Relaxed crystal structures

Ba3Y4O9 (R32), relaxed in r2SCAN+rVV10:
{"group": "R32", "cell": {"a": 6.076, "c": 25.345}, "sites": [["Ba", "3a", 0, 0, 0], ["Ba", "6c", 0, 0, 0.4173], ["Y", "6c", 0, 0, 0.1566], ["Y", "6c", 0, 0, 0.282], ["O", "9d", 0.4356, 0, 0], ["O", "18f", 0.0134, 0.5694, 0.4436]]}

Ba5Y8Zn4O21 (I4/m), relaxed in r2SCAN+rVV10:
{"group": "I4/m", "cell": {"a": 13.707, "c": 5.69}, "sites": [["Ba", "2a", 0, 0, 0], ["Ba", "8h", 0.139, 0.4647, 0], ["Y", "8h", 0.1674, 0.7523, 0], ["Y", "8h", 0.3569, 0.5881, 0], ["Zn", "8h", 0.0407, 0.2511, 0], ["O", "2b", 0, 0, 0.5], ["O", "8h", 0.0368, 0.6279, 0], ["O", "16i", 0.0476, 0.8221, 0.2487], ["O", "16i", 0.1473, 0.2591, 0.2466]]}
